Relaxed structures: AuSn2 with Zn on 3 of 8 Au sites and Al on 6 of 16 Sn sites

The cell and atoms relaxed within their starting symmetry. The learned potential PET-MAD chose the sites of any additives.

The crystal (Al6Au5Sn10Zn3), relaxed in r2SCAN:
24
Lattice="6.8084 0.2156 0.1005 0.2083 6.9056 -0.0478 0.1678 -0.0924 11.0958" pbc="T T T"
Al 5.099 1.481 0.712
Au 4.042 3.838 1.001
Al 6.407 5.161 1.298
Au 0.68 0.624 1.417
Al 1.59 3.073 1.521
Sn 3.577 6.528 1.866
Al 6.261 6.868 3.45
Sn 4.652 3.078 3.594
Au 0.275 4.17 3.696
Sn 1.239 1.581 4.157
Sn 2.738 5.088 4.475
Zn 3.815 0.74 4.589
Sn 5.929 5.759 6.107
Zn 6.793 3.203 6.527
Au 3.366 6.477 6.804
Sn 4.234 2.288 7.164
Sn 0.615 0.531 7.472
Sn 2.003 4.246 7.863
Sn 4.04 6.941 9.458
Sn 5.872 3.756 9.713
Zn 3.251 2.718 9.871
Au 6.772 6.405 10.042
Al 0.968 1.59 10.148
Al 2.205 5.106 10.791
